Relaxed structures: PtSSe on GaS

In the stack, the two sheets are strained by up to about 3% to share a cell.

The stack (Ga14Pt7S21Se7), relaxed in r2SCAN+rVV10:
49
Lattice="9.4993 0 0 -4.7496 8.2266 0 0 0 24.6619" pbc="T T F"
S 4.07 0.784 7.005
S 0.678 1.959 7.008
S 6.786 3.133 7.005
S 3.393 4.31 7.005
S 0 5.484 7.005
S -3.392 6.66 7.009
S 2.713 7.834 7.008
Ga 0 0 8.076
Ga 6.106 1.175 8.076
Ga 2.714 2.351 8.076
Ga -0.681 3.527 8.077
Ga 5.429 4.7 8.076
Ga 2.036 5.873 8.077
Ga -1.354 7.053 8.076
Ga 9.498 0.001 10.516
Ga 6.106 1.176 10.521
Ga 2.714 2.351 10.52
Ga -0.683 3.528 10.518
Ga 5.429 4.698 10.519
Ga 2.036 5.871 10.518
Ga -1.351 7.055 10.517
S 4.069 0.787 11.597
S 0.672 1.961 11.586
S 6.788 3.133 11.598
S 3.395 4.308 11.595
S 0.002 5.486 11.594
S -3.388 6.663 11.577
S 2.712 7.828 11.586
Se 7.775 0.568 15.078
Se 1.675 1.735 15.077
Se 5.059 2.911 15.071
Se -1.049 4.086 15.072
Se 2.343 5.266 15.073
Se 5.734 6.435 15.086
Se -0.368 7.612 15.074
Pt 0.311 0.171 16.441
Pt 3.704 1.346 16.44
Pt 7.095 2.521 16.439
Pt 0.988 3.695 16.436
Pt 4.378 4.869 16.439
Pt -1.725 6.045 16.439
Pt 1.667 7.221 16.439
S 5.739 0.953 17.672
S -0.369 2.13 17.67
S 3.021 3.303 17.671
S 6.415 4.479 17.671
S 0.311 5.654 17.668
S 3.703 6.829 17.671
S -2.402 8.005 17.67
